Relaxed point defects in GaTe (P63/mmc)

Each is one defect in a periodic cell, named by the atoms that it adds and removes. Nearby atoms may have rearranged, and its site needn't be the most stable one. Unless it was free, the lattice is the bulk crystal's, which may come from another functional.

One Ga vacancy (Ga27Te28, charge +1), relaxed in r2SCAN+rVV10:
55
Lattice="8.136 7.046 0 -2.034 10.569 0 0 0 16.9856" pbc="T T T"
Te 0.097 4.783 1.592
Te 4.262 4.86 1.703
Te 2.306 8.264 1.68
Te 4.203 11.759 1.682
Te 0.067 11.873 1.69
Te 6.163 15.42 1.681
Te 6.728 8.649 2.625
Ga 2.079 5.887 2.834
Ga 0.189 9.509 2.758
Ga 2.118 12.98 2.797
Ga 6.233 12.999 2.807
Ga 6.248 5.998 3.083
Ga 4.2 9.491 3.087
Ga -0.364 2.165 5.108
Ga -0.023 9.346 5.2
Ga 5.989 12.947 5.242
Ga 1.979 12.951 5.231
Ga 2 5.859 5.267
Ga 6.021 5.841 5.506
Ga 3.947 9.391 5.506
Te -0.101 4.55 6.302
Te -0.175 11.767 6.287
Te 3.967 4.639 6.634
Te 1.903 8.166 6.635
Te 3.981 11.808 6.615
Te 6.136 15.241 6.577
Te 5.984 8.18 6.782
Te -0.027 2.309 10.352
Te 1.988 5.831 10.364
Te 6.064 5.831 10.364
Te -0.032 9.369 10.365
Te 4.03 9.36 10.366
Te 1.99 12.875 10.366
Te 6.078 12.875 10.364
Ga -0.02 4.643 11.638
Ga 4.037 4.654 11.622
Ga 2.009 8.176 11.625
Ga 6.086 8.183 11.607
Ga -0.026 11.704 11.642
Ga 4.047 11.709 11.624
Ga 6.087 15.223 11.619
Ga 6.096 8.197 14.038
Ga -0.02 4.649 14.072
Ga 4.047 4.667 14.06
Ga 2.017 8.189 14.065
Ga -0.03 11.726 14.076
Ga 4.046 11.725 14.061
Ga 6.096 15.242 14.057
Te -0.046 2.312 15.348
Te 1.998 5.843 15.325
Te 6.076 5.853 15.294
Te -0.022 9.374 15.323
Te 4.049 9.368 15.3
Te 2.002 12.894 15.328
Te 6.073 12.894 15.317

One Ga vacancy (Ga27Te28, charge -1), relaxed in r2SCAN+rVV10:
55
Lattice="8.136 7.046 0 -2.034 10.569 0 0 0 16.9856" pbc="T T T"
Te 2.107 8.177 1.716
Te 4.141 4.726 1.773
Te 4.139 11.695 1.751
Te 6.15 15.245 1.757
Te -0.033 11.793 1.955
Te 0.059 4.439 2.247
Te 6.373 8.35 2.283
Ga 0.072 9.387 2.972
Ga 2.091 12.904 2.974
Ga 6.155 5.833 3.096
Ga 2.09 5.893 3.073
Ga 4.053 9.382 3.075
Ga 6.109 12.924 3.063
Ga -0.127 2.439 4.451
Ga 0.008 9.358 5.41
Ga 2.058 12.958 5.403
Ga 2.038 5.926 5.515
Ga 6.1 5.854 5.526
Ga 3.998 9.406 5.5
Ga 6.039 12.96 5.496
Te -0.194 11.868 6.27
Te -0.02 4.553 6.459
Te 6.205 8.326 6.478
Te 4.071 4.691 6.779
Te 2.009 8.256 6.82
Te 4.02 11.755 6.777
Te 6.14 15.284 6.786
Te -0.018 2.348 10.238
Te 2 5.869 10.271
Te 6.078 5.877 10.26
Te -0.025 9.413 10.276
Te 4.052 9.394 10.266
Te 2.001 12.912 10.267
Te 6.083 12.918 10.26
Ga -0.016 4.68 11.535
Ga 4.058 4.695 11.534
Ga 2.024 8.222 11.535
Ga 6.107 8.223 11.531
Ga 4.059 11.743 11.534
Ga 6.09 15.265 11.535
Ga -0.021 11.756 11.556
Ga -0.014 4.675 13.966
Ga 4.062 4.694 13.968
Ga 2.027 8.217 13.967
Ga 6.107 8.225 13.962
Ga 4.057 11.743 13.968
Ga -0.017 11.756 13.989
Ga 6.096 15.265 13.967
Te 2.001 5.864 15.233
Te 6.082 5.881 15.238
Te -0.02 9.398 15.238
Te 4.056 9.391 15.234
Te 6.086 12.914 15.236
Te -0.03 2.35 15.277
Te 2.014 12.923 15.251

One Ga vacancy (Ga27Te28, charge -3), relaxed in r2SCAN+rVV10:
55
Lattice="8.136 7.046 0 -2.034 10.569 0 0 0 16.9856" pbc="T T T"
Te 4.093 4.671 1.804
Te 2.055 8.207 1.778
Te 4.136 11.729 1.827
Te 6.124 15.284 1.818
Te 0.046 4.62 1.893
Te 6.198 8.258 1.919
Te 0.001 11.763 1.866
Ga 2.02 5.862 3.049
Ga 0.037 9.431 3.047
Ga 6.088 5.91 3.055
Ga 4.1 9.345 3.05
Ga 2.038 12.872 3.05
Ga 6.189 12.915 3.051
Ga 0.014 2.338 4.28
Ga 2.021 5.862 5.491
Ga 6.086 5.911 5.488
Ga 4.101 9.344 5.492
Ga 0.033 9.431 5.49
Ga 2.035 12.871 5.49
Ga 6.184 12.914 5.486
Te 0.043 4.623 6.644
Te 6.199 8.259 6.627
Te 4.093 4.669 6.738
Te 4.133 11.729 6.714
Te -0.005 11.764 6.672
Te 6.121 15.283 6.72
Te 2.053 8.21 6.76
Te 6.065 5.89 10.24
Te 1.992 12.927 10.247
Te -0.036 2.36 10.252
Te 1.986 5.879 10.255
Te -0.027 9.415 10.256
Te 4.042 9.405 10.258
Te 6.061 12.929 10.259
Ga -0.03 4.702 11.538
Ga 4.047 4.708 11.533
Ga 2.017 8.229 11.537
Ga 6.086 8.226 11.536
Ga -0.023 11.759 11.536
Ga 4.037 11.753 11.538
Ga 6.079 15.284 11.536
Ga -0.03 4.702 13.977
Ga 4.045 4.708 13.976
Ga 2.016 8.229 13.978
Ga 6.087 8.225 13.976
Ga -0.021 11.759 13.976
Ga 4.038 11.751 13.977
Ga 6.079 15.282 13.98
Te -0.035 2.359 15.261
Te 1.986 5.879 15.261
Te 6.064 5.888 15.271
Te -0.03 9.415 15.259
Te 4.041 9.402 15.258
Te 1.994 12.929 15.265
Te 6.06 12.927 15.26

One Ga vacancy (Ga27Te28, charge -2, atomic moments summing to 0.6 μB), relaxed in r2SCAN+rVV10:
55
Lattice="8.136 7.046 0 -2.034 10.569 0 0 0 16.9856" pbc="T T T"
Te 2.062 8.217 1.731
Te 4.093 4.693 1.775
Te 4.113 11.728 1.782
Te 6.13 15.28 1.784
Te -0.06 11.803 2.024
Te 0.037 4.561 2.059
Te 6.24 8.297 2.063
Ga 2.048 5.902 3.045
Ga 0.046 9.391 3.04
Ga 4.06 9.373 3.05
Ga 2.072 12.906 3.044
Ga 6.129 12.936 3.049
Ga 6.098 5.874 3.052
Ga -0.005 2.363 4.331
Ga 2.056 5.905 5.488
Ga 6.099 5.873 5.484
Ga 0.043 9.389 5.479
Ga 4.058 9.374 5.484
Ga 2.074 12.905 5.476
Ga 6.128 12.936 5.481
Te 0.043 4.565 6.489
Te 6.239 8.297 6.492
Te -0.063 11.803 6.51
Te 4.096 4.685 6.758
Te 2.058 8.221 6.804
Te 4.115 11.729 6.751
Te 6.133 15.28 6.751
Te -0.034 2.353 10.242
Te 1.991 5.872 10.266
Te 6.068 5.884 10.258
Te -0.031 9.408 10.268
Te 4.046 9.398 10.262
Te 1.997 12.918 10.258
Te 6.07 12.92 10.264
Ga -0.024 4.687 11.541
Ga 4.048 4.698 11.537
Ga 2.019 8.224 11.538
Ga 6.093 8.226 11.541
Ga 4.045 11.745 11.54
Ga -0.027 11.756 11.541
Ga 6.081 15.272 11.539
Ga -0.022 4.686 13.975
Ga 4.048 4.697 13.974
Ga 2.016 8.222 13.974
Ga 6.094 8.223 13.976
Ga 4.044 11.745 13.977
Ga -0.025 11.756 13.977
Ga 6.083 15.273 13.976
Te 6.072 12.922 15.25
Te -0.033 2.352 15.275
Te 1.993 5.871 15.251
Te 6.067 5.879 15.257
Te -0.03 9.407 15.251
Te 4.042 9.394 15.25
Te 1.996 12.922 15.261

One Te vacancy (Ga28Te27, charge +2), relaxed in r2SCAN+rVV10:
55
Lattice="8.136 7.046 0 -2.034 10.569 0 0 0 16.9856" pbc="T T T"
Te 0.035 4.693 1.747
Te 4.104 4.689 1.745
Te 2.066 8.215 1.745
Te 6.133 8.215 1.743
Te 0.035 11.737 1.743
Te 4.099 11.736 1.753
Te 6.135 15.259 1.751
Ga 0.021 2.342 2.999
Ga 2.061 5.87 3.006
Ga 6.121 5.867 3.009
Ga 0.021 9.391 3.008
Ga 4.086 9.388 3.009
Ga 2.052 12.915 3.012
Ga 6.12 12.915 3.009
Ga 0.023 2.34 5.428
Ga 2.052 5.868 5.439
Ga 6.123 5.876 5.443
Ga 0.024 9.396 5.44
Ga 4.093 9.383 5.442
Ga 2.049 12.912 5.445
Ga 6.128 12.912 5.442
Te 0.037 4.679 6.704
Te 4.099 4.693 6.702
Te 2.066 8.212 6.705
Te 6.147 8.218 6.71
Te 0.025 11.74 6.711
Te 4.103 11.735 6.699
Te 6.137 15.264 6.702
Te 1.988 5.836 10.179
Te 6.062 5.877 10.192
Te -0.068 9.427 10.165
Te 4.052 9.397 10.184
Te 2.016 12.944 10.191
Te 6.087 12.909 10.182
Ga 4.023 4.692 11.543
Ga 1.992 8.22 11.483
Ga 4.084 11.738 11.531
Ga 6.072 15.303 11.531
Ga -0.031 5.144 11.668
Ga 5.688 7.99 11.674
Ga 0.39 11.528 11.667
Ga 2.01 8.218 13.944
Ga 4.054 4.692 13.983
Ga 4.047 11.751 13.971
Ga 6.075 15.267 13.973
Ga -0.018 4.739 14.071
Ga 6.061 8.209 14.069
Ga 0.012 11.727 14.067
Te -0.027 2.357 15.198
Te -0.03 9.366 15.249
Te 4.008 9.41 15.241
Te 2.032 5.898 15.26
Te 6.072 5.858 15.268
Te 2.023 12.931 15.272
Te 6.042 12.934 15.265

One Te vacancy (Ga28Te27, charge -2), loosely relaxed in r2SCAN+rVV10:
55
Lattice="8.136 7.046 0 -2.034 10.569 0 0 0 16.9856" pbc="T T T"
Te 0.033 4.708 1.778
Te 4.104 4.693 1.76
Te 2.067 8.211 1.765
Te 6.116 8.206 1.766
Te 0.049 11.723 1.777
Te 4.101 11.727 1.779
Te 6.132 15.261 1.773
Ga 0.018 2.339 3.011
Ga 2.064 5.868 3.053
Ga 6.116 5.864 3.055
Ga 0.022 9.378 3.056
Ga 4.079 9.385 3.062
Ga 2.058 12.921 3.053
Ga 6.114 12.917 3.055
Ga 0.016 2.34 5.441
Ga 2.058 5.864 5.491
Ga 6.112 5.862 5.495
Ga 0.022 9.378 5.49
Ga 4.076 9.383 5.499
Ga 2.045 12.919 5.491
Ga 6.105 12.907 5.489
Te 0.024 4.67 6.744
Te 0.01 11.739 6.748
Te 4.096 4.687 6.786
Te 2.062 8.203 6.78
Te 6.149 8.224 6.752
Te 4.085 11.731 6.771
Te 6.129 15.256 6.761
Te 6.147 6.085 10.331
Te 0.01 9.364 10.266
Te 1.738 12.942 10.306
Te 5.924 12.918 10.255
Te 1.794 5.676 10.352
Te 4.145 9.285 10.376
Ga 7.058 8.794 11.45
Ga 3.84 11.696 11.415
Ga -0.414 4.27 11.49
Ga 4.056 4.759 11.469
Ga 2.01 8.1 11.49
Ga -0.565 11.733 11.485
Ga 6.071 15.279 11.471
Ga 6.324 8.339 13.793
Ga -0.034 4.652 13.93
Ga 4.085 4.718 13.912
Ga 2.046 8.191 13.919
Ga -0.009 11.777 13.929
Ga 4.035 11.762 13.856
Ga 6.14 15.267 13.912
Te 6.126 5.964 15.098
Te 4.129 9.383 15.073
Te 2.023 5.863 15.204
Te 0.02 9.375 15.23
Te 2.066 12.945 15.216
Te 6.035 12.928 15.195
Te 0.049 2.392 15.411

One Te vacancy (Ga28Te27, charge +1, atomic moments summing to 0.6 μB), loosely relaxed in r2SCAN+rVV10:
55
Lattice="8.136 7.046 0 -2.034 10.569 0 0 0 16.9856" pbc="T T T"
Te 4.115 4.688 1.743
Te 2.076 8.213 1.73
Te 4.109 11.732 1.733
Te 6.148 15.26 1.746
Te 0.043 4.698 1.753
Te 6.133 8.205 1.75
Te 0.058 11.726 1.75
Ga 0.032 2.337 2.987
Ga 2.071 5.874 3.006
Ga 6.134 5.86 3.015
Ga 0.036 9.38 3.015
Ga 4.088 9.391 3.009
Ga 2.073 12.913 3.015
Ga 6.12 12.913 3.008
Ga 0.028 2.343 5.413
Ga 2.064 5.874 5.445
Ga 4.091 9.39 5.449
Ga 6.124 12.91 5.445
Ga 6.133 5.869 5.452
Ga 0.028 9.39 5.452
Ga 2.055 12.917 5.453
Te 0.042 4.676 6.693
Te 4.108 4.697 6.713
Te 2.073 8.214 6.72
Te 6.157 8.224 6.698
Te 0.023 11.744 6.704
Te 4.102 11.736 6.712
Te 6.144 15.254 6.712
Te 1.903 5.787 10.278
Te 6.18 5.942 10.298
Te 4.199 9.295 10.341
Te -0.053 9.498 10.292
Te 6.106 12.786 10.276
Te 1.844 12.964 10.325
Ga 1.539 1.402 11.516
Ga 4.068 4.772 11.498
Ga 1.997 8.223 11.502
Ga 3.957 11.709 11.479
Ga 6.149 15.209 11.502
Ga -0.033 4.543 11.628
Ga 6.481 8.332 11.591
Ga 4.056 4.746 13.935
Ga 1.988 8.219 13.939
Ga 4.012 11.739 13.916
Ga 6.097 15.233 13.938
Ga -0.127 11.809 13.994
Ga -0.042 4.595 14.09
Ga 6.174 8.269 14.05
Te 1.988 5.881 15.205
Te 6.097 5.872 15.201
Te -0.044 9.422 15.186
Te 4.026 9.385 15.174
Te 1.974 12.946 15.157
Te 6.033 12.901 15.211
Te -0.034 2.352 15.468

One Te vacancy (Ga28Te27, charge -1, atomic moments summing to 0.6 μB), relaxed in r2SCAN+rVV10:
55
Lattice="8.136 7.046 0 -2.034 10.569 0 0 0 16.9856" pbc="T T T"
Te 0.037 4.706 1.794
Te 4.103 4.692 1.773
Te 2.067 8.212 1.767
Te 6.119 8.198 1.775
Te 0.053 11.72 1.787
Te 4.098 11.729 1.782
Te 6.132 15.263 1.778
Ga 0.02 2.334 3.017
Ga 2.067 5.874 3.058
Ga 6.118 5.859 3.06
Ga 0.023 9.375 3.06
Ga 4.081 9.384 3.056
Ga 2.06 12.92 3.06
Ga 6.113 12.918 3.056
Ga 0.022 2.34 5.443
Ga 2.06 5.864 5.491
Ga 6.12 5.86 5.493
Ga 0.024 9.381 5.493
Ga 4.077 9.387 5.49
Ga 2.05 12.914 5.495
Ga 6.109 12.904 5.489
Te 0.029 4.669 6.742
Te 6.148 8.226 6.738
Te 4.101 4.687 6.774
Te 2.067 8.204 6.771
Te 0.014 11.74 6.751
Te 4.09 11.729 6.77
Te 6.135 15.251 6.757
Te 6.003 12.853 10.241
Te 1.82 5.69 10.314
Te 6.2 6.062 10.314
Te 0.008 9.415 10.256
Te 1.798 12.952 10.302
Te 4.202 9.29 10.359
Ga 3.903 11.702 11.432
Ga -0.284 4.295 11.531
Ga 4.078 4.785 11.459
Ga 2.024 8.126 11.476
Ga 6.89 8.702 11.484
Ga -0.514 11.827 11.475
Ga 6.118 15.243 11.463
Ga 4.067 4.748 13.891
Ga 2.015 8.207 13.902
Ga 6.266 8.319 13.864
Ga 4.016 11.747 13.867
Ga -0.108 11.806 13.943
Ga 6.111 15.258 13.896
Ga -0.048 4.614 13.982
Te 6.109 5.937 15.12
Te 4.086 9.375 15.097
Te 2.002 12.952 15.143
Te 1.993 5.873 15.18
Te -0.014 9.406 15.176
Te 6.029 12.921 15.177
Te 0.002 2.38 15.451

One interstitial Ga atom (Ga29Te28, charge +3), relaxed in r2SCAN+rVV10:
57
Lattice="8.136 7.046 0 -2.034 10.569 0 0 0 16.9856" pbc="T T T"
Ga 2.026 12.921 0.344
Te -0.036 4.687 1.708
Te 2.068 8.157 1.704
Te 6.125 8.199 1.713
Te 6.163 15.283 1.719
Te 4.004 11.762 1.939
Te 4.102 4.584 1.976
Te 0.094 11.79 1.975
Ga 1.922 5.857 3.046
Ga 4.061 9.255 3.048
Ga -0.097 2.418 3.063
Ga 6.23 5.909 3.057
Ga 0.072 9.28 3.051
Ga 6.154 12.994 3.053
Ga 2.058 12.891 3.467
Ga 0.023 2.333 5.506
Ga 2.056 5.84 5.491
Ga 6.103 5.838 5.502
Ga 0.018 9.404 5.499
Ga 4.075 9.394 5.492
Ga 6.092 12.886 5.501
Ga 2.051 12.896 5.854
Te 0.032 4.686 6.732
Te 2.057 8.199 6.719
Te 6.124 8.195 6.714
Te 6.13 15.243 6.72
Te 4.089 4.763 6.846
Te -0.05 11.683 6.852
Te 4.164 11.671 6.852
Te -0.061 2.373 10.211
Te 1.983 5.895 10.208
Te 6.113 5.899 10.21
Te -0.027 9.379 10.212
Te 4.045 9.357 10.215
Te 6.098 12.936 10.205
Te 2.01 12.922 10.271
Ga 4.06 4.753 11.406
Ga -0.062 11.732 11.415
Ga 4.097 11.713 11.414
Ga -0.011 4.703 11.491
Ga 2.017 8.227 11.496
Ga 6.092 8.223 11.514
Ga 6.091 15.263 11.492
Ga 4.064 4.941 13.833
Ga -0.215 11.626 13.842
Ga 4.267 11.622 13.84
Ga 0.003 4.699 13.924
Ga 2.015 8.243 13.928
Ga 6.084 15.246 13.926
Ga 6.094 8.223 13.957
Te 2.015 12.924 14.703
Te -0.024 2.366 15.231
Te 2.009 5.886 15.21
Te 6.094 5.868 15.229
Te -0.039 9.39 15.222
Te 4.036 9.396 15.234
Te 6.093 12.917 15.227

One interstitial Ga atom (Ga29Te28, charge -1), relaxed in r2SCAN+rVV10:
57
Lattice="8.136 7.046 0 -2.034 10.569 0 0 0 16.9856" pbc="T T T"
Te 4.194 4.609 1.624
Te 0.007 4.781 1.613
Te 2.078 8.205 1.72
Te 6.112 8.243 1.74
Te 0.008 11.712 1.75
Te 4.057 11.706 1.699
Te 6.142 15.278 1.787
Ga 0.038 2.479 2.89
Ga 2.17 5.801 2.855
Ga 6.088 5.879 3.014
Ga 4.043 9.384 2.992
Ga 2.018 12.878 2.985
Ga 6.075 12.894 2.986
Ga 0.14 7.687 3.695
Ga -1.402 10.324 3.776
Ga 0.062 2.288 5.334
Ga 1.983 5.909 5.312
Ga 6.149 5.881 5.447
Ga 4.092 9.416 5.422
Ga 6.165 12.948 5.425
Ga 2.079 12.955 5.425
Ga 0.094 9.405 5.596
Te 0.046 4.679 6.653
Te 4.064 4.722 6.668
Te 6.162 8.251 6.658
Te 4.1 11.751 6.691
Te 2.174 8.164 6.77
Te 0.073 11.82 6.768
Te 6.087 15.235 6.799
Te -0.072 2.423 10.216
Te 1.958 5.935 10.228
Te 6.028 5.95 10.22
Te -0.066 9.465 10.219
Te 4.001 9.468 10.22
Te 1.97 12.989 10.228
Te 6.035 12.982 10.218
Ga -0.063 4.762 11.502
Ga 4.012 4.768 11.494
Ga 1.982 8.284 11.49
Ga 6.045 8.296 11.493
Ga -0.061 11.815 11.488
Ga 4.016 11.81 11.496
Ga 6.042 15.334 11.48
Ga -0.062 4.762 13.934
Ga 4.014 4.76 13.926
Ga 1.976 8.288 13.921
Ga 6.04 8.297 13.924
Ga -0.065 11.804 13.92
Ga 4.008 11.801 13.928
Ga 6.043 15.338 13.912
Te -0.072 2.413 15.199
Te 1.968 5.942 15.19
Te 6.035 5.947 15.186
Te -0.074 9.46 15.19
Te 3.992 9.459 15.205
Te 1.958 12.978 15.192
Te 6.022 12.996 15.192

One interstitial Te atom (Ga28Te29, charge +2), relaxed in r2SCAN+rVV10:
57
Lattice="8.136 7.046 0 -2.034 10.569 0 0 0 16.9856" pbc="T T T"
Te 2.054 12.064 0.01
Te 0.053 4.761 1.819
Te 2.063 8.25 1.8
Te 6.113 8.241 1.821
Te 6.133 15.323 1.804
Te 4.115 4.749 1.868
Te 0.004 11.787 2.128
Te 4.16 11.761 2.152
Ga -0.143 2.49 3.147
Ga 2.08 5.923 3.121
Ga 6.134 5.911 3.134
Ga 0.034 9.297 3.16
Ga 4.068 9.292 3.176
Ga 6.275 13.074 3.17
Ga 2.071 13.095 3.319
Ga 0.028 2.382 5.583
Ga 2.076 5.925 5.551
Ga 6.118 5.897 5.559
Ga 0.018 9.401 5.593
Ga 4.069 9.397 5.598
Ga 6.13 12.969 5.6
Ga 2.06 12.996 5.72
Te 0.055 4.736 6.79
Te 6.142 8.246 6.803
Te 0.012 11.755 6.832
Te 4.131 11.752 6.831
Te 6.115 15.304 6.843
Te 4.098 4.789 6.887
Te 2.054 8.239 6.858
Te -0.101 2.386 10.139
Te -0.039 9.327 10.148
Te 6.115 12.921 10.137
Te 1.971 5.871 10.201
Te 6.113 5.878 10.194
Te 4.032 9.305 10.157
Te 2 12.903 10.259
Ga -0.13 11.689 11.304
Ga 4.132 11.666 11.314
Ga 4.055 4.751 11.395
Ga -0.026 4.685 11.479
Ga 2.001 8.216 11.473
Ga 6.093 8.207 11.481
Ga 6.084 15.226 11.459
Ga -0.324 11.558 13.705
Ga 4.308 11.555 13.722
Ga 4.04 4.951 13.814
Ga -0.016 4.684 13.916
Ga 2.002 8.229 13.91
Ga 6.105 8.189 13.927
Ga 6.056 15.209 13.892
Te 1.977 12.851 14.332
Te -0.015 2.338 15.208
Te 6.079 5.836 15.211
Te 1.992 5.875 15.202
Te -0.081 9.377 15.168
Te 4.055 9.37 15.187
Te 6.052 12.882 15.199

One interstitial Te atom (Ga28Te29, charge -2), loosely relaxed in r2SCAN+rVV10:
57
Lattice="8.136 7.046 0 -2.034 10.569 0 0 0 16.9856" pbc="T T T"
Te 8.132 7.051 0
Te -0.006 4.717 1.886
Te 4.071 4.702 1.878
Te 2.036 8.257 1.872
Te 6.017 8.304 1.925
Te 0.096 11.811 1.932
Te 4.075 11.756 1.921
Te 6.087 15.157 1.922
Ga 0.004 2.373 3.109
Ga 2.024 5.903 3.11
Ga 6.091 5.897 3.096
Ga -0.027 9.399 3.091
Ga 4.015 9.441 3.245
Ga 2.089 12.945 3.241
Ga 6.075 12.876 3.261
Ga -0.009 2.366 5.527
Ga 2.017 5.9 5.537
Ga 6.094 5.892 5.518
Ga -0.021 9.402 5.514
Ga 3.977 9.473 5.643
Ga 2.124 12.975 5.638
Ga 6.073 12.826 5.66
Te 0.053 4.674 6.844
Te 4.074 4.774 6.83
Te 1.975 8.221 6.84
Te 6.097 8.242 6.781
Te 0.016 11.76 6.768
Te 6.093 15.274 6.787
Te 4.057 11.751 7
Te 2.042 5.867 9.979
Te 4.121 9.396 10.142
Te 6.045 12.942 10.139
Te 0.006 2.344 10.196
Te 6.083 5.857 10.216
Te 0.003 9.376 10.205
Te 2.027 12.844 10.155
Ga 3.974 4.644 11.347
Ga 0.027 4.793 11.322
Ga 2.122 8.142 11.34
Ga 4.082 11.715 11.448
Ga 6.119 8.217 11.467
Ga 0.006 11.727 11.466
Ga 6.109 15.249 11.458
Ga 0.022 4.742 13.72
Ga 4.013 4.671 13.743
Ga 2.083 8.179 13.739
Ga 6.127 8.219 13.89
Ga 0.011 11.722 13.888
Ga 4.078 11.715 13.875
Ga 6.097 15.245 13.875
Te 0.014 2.462 15.06
Te 6.005 5.807 15.05
Te 2.024 5.86 15.057
Te 0.082 9.317 15.06
Te 4.065 9.36 15.11
Te 2.031 12.914 15.107
Te 6.108 12.903 15.101

One interstitial Te atom (Ga28Te29, charge +1, atomic moments summing to 0.6 μB), relaxed in r2SCAN+rVV10:
57
Lattice="8.136 7.046 0 -2.034 10.569 0 0 0 16.9856" pbc="T T T"
Te 3.018 12.355 -0.001
Te 0.046 4.693 1.839
Te 2.064 8.234 1.827
Te 6.131 8.215 1.838
Te 6.152 15.269 1.823
Te 4.094 4.701 1.888
Te 0.032 11.784 1.879
Te 4.173 11.733 2.529
Ga -0.007 2.356 3.141
Ga 2.044 5.896 3.126
Ga 6.142 5.867 3.12
Ga 0.023 9.417 3.111
Ga 4.086 9.159 3.243
Ga 1.91 13.026 3.318
Ga 6.369 13.061 3.253
Ga 0.002 2.367 5.573
Ga 2.037 5.896 5.566
Ga 6.115 5.876 5.555
Ga 0.003 9.434 5.55
Ga 4.071 9.332 5.653
Ga 1.984 12.978 5.722
Ga 6.197 12.972 5.658
Te 6.151 8.206 6.849
Te 4.114 11.749 6.786
Te 0.065 4.686 6.869
Te 4.09 4.777 6.883
Te 1.998 8.225 6.851
Te -0.023 11.738 6.887
Te 6.129 15.323 6.851
Te -0.105 2.367 10.147
Te 4.007 9.317 10.123
Te 6.085 12.93 10.117
Te 1.946 5.894 10.157
Te 6.105 5.875 10.157
Te -0.064 9.344 10.163
Te 1.954 12.918 10.223
Ga 4.028 4.771 11.347
Ga -0.131 11.696 11.349
Ga 4.084 11.685 11.281
Ga -0.041 4.689 11.437
Ga 6.059 8.202 11.448
Ga 1.984 8.222 11.454
Ga 6.062 15.23 11.461
Ga 4.168 11.63 13.685
Ga 4.011 4.949 13.757
Ga -0.309 11.6 13.753
Ga -0.031 4.695 13.87
Ga 1.956 8.231 13.888
Ga 6.06 8.204 13.887
Ga 6.041 15.25 13.9
Te 1.896 12.934 14.446
Te 4.004 9.391 15.122
Te 6.031 12.883 15.136
Te -0.075 2.357 15.174
Te 1.968 5.884 15.17
Te 6.033 5.864 15.182
Te -0.086 9.4 15.189

One interstitial Te atom (Ga28Te29, charge -1, atomic moments summing to 0.6 μB), relaxed in r2SCAN+rVV10:
57
Lattice="8.136 7.046 0 -2.034 10.569 0 0 0 16.9856" pbc="T T T"
Te 8.135 7.048 -0.001
Te 0.06 4.63 1.889
Te 4.128 4.618 1.876
Te 2.084 8.162 1.854
Te 4.169 11.698 1.904
Te 6.115 8.192 1.979
Te 0.177 11.712 1.976
Te 6.158 15.07 1.966
Ga 0.097 2.307 3.146
Ga 2.091 5.813 3.118
Ga 6.137 5.772 3.141
Ga 0.045 9.302 3.135
Ga 4.028 9.38 3.195
Ga 2.184 12.872 3.247
Ga 6.166 12.784 3.279
Ga 2.08 5.838 5.549
Ga 0.061 2.318 5.564
Ga 6.132 5.826 5.562
Ga 0.034 9.347 5.555
Ga 4.047 9.404 5.613
Ga 6.14 12.799 5.684
Ga 2.158 12.923 5.654
Te 2.05 8.167 6.843
Te 6.15 8.193 6.786
Te 0.072 11.698 6.807
Te 6.145 15.229 6.825
Te 0.111 4.632 6.869
Te 4.116 4.71 6.871
Te 4.113 11.687 6.976
Te 1.987 5.93 10.007
Te 4.051 9.451 10.142
Te 1.983 12.908 10.112
Te 5.99 12.985 10.116
Te -0.045 2.389 10.155
Te 6.027 5.922 10.178
Te -0.051 9.424 10.199
Ga 3.942 4.695 11.33
Ga -0.039 4.817 11.299
Ga 2.053 8.214 11.37
Ga 6.067 8.272 11.43
Ga -0.033 11.792 11.421
Ga 4.02 11.781 11.434
Ga 6.038 15.3 11.42
Ga 3.915 4.746 13.738
Ga -0.067 4.835 13.704
Ga 2.071 8.239 13.788
Ga 6.055 8.315 13.849
Ga -0.037 11.845 13.842
Ga 6.003 15.312 13.837
Ga 4.009 11.803 13.865
Te -0.057 2.548 15.016
Te 5.922 5.905 15.009
Te -0.016 9.427 15.005
Te 1.93 5.921 15.078
Te 4.016 9.455 15.13
Te 1.972 12.999 15.106
Te 6.038 12.989 15.094

Ga in place of one Te atom (Ga29Te27, charge +1), relaxed in r2SCAN+rVV10:
56
Lattice="8.136 7.046 0 -2.034 10.569 0 0 0 16.9856" pbc="T T T"
Te 0.034 4.703 1.734
Te 4.112 4.702 1.74
Te 2.07 8.234 1.738
Te 6.132 8.224 1.722
Te 0.032 11.746 1.726
Te 4.091 11.734 1.748
Te 6.136 15.277 1.752
Ga 0.018 2.349 2.983
Ga 2.06 5.879 2.99
Ga 6.123 5.891 3.007
Ga 0.022 9.409 3.006
Ga 4.096 9.392 3.009
Ga 2.043 12.922 3
Ga 6.118 12.923 2.994
Ga 0.017 2.348 5.414
Ga 2.055 5.88 5.43
Ga 6.114 5.891 5.441
Ga 0.023 9.406 5.439
Ga 4.088 9.389 5.446
Ga 2.036 12.92 5.436
Ga 6.121 12.916 5.431
Te 0.035 4.685 6.69
Te 4.096 4.697 6.694
Te 2.062 8.219 6.704
Te 6.149 8.233 6.716
Te 0.013 11.75 6.71
Te 4.094 11.746 6.688
Te 6.13 15.27 6.683
Te -0.023 9.289 10.234
Te 1.936 12.856 10.235
Te 6.029 12.913 10.206
Te 1.982 5.797 10.256
Te 6.04 5.821 10.273
Te 4.063 9.348 10.302
Ga 0.034 2.397 11.189
Ga 3.986 4.605 11.54
Ga 1.992 8.108 11.543
Ga -0.022 11.56 11.514
Ga 4.028 11.733 11.508
Ga 6.074 15.211 11.529
Ga -0.124 4.787 11.566
Ga 5.995 8.077 11.55
Ga 4.078 11.814 13.944
Ga 4.039 4.703 13.972
Ga -0.017 4.905 14
Ga 2.032 8.224 13.981
Ga 6.182 8.287 14.014
Ga 0.071 11.714 13.961
Ga 6.12 15.254 13.963
Te 0.055 2.44 15.176
Te 6.097 5.907 15.172
Te 4.078 9.44 15.158
Te 2.068 5.924 15.304
Te -0.012 9.383 15.263
Te 2.045 12.937 15.254
Te 6.028 12.969 15.319
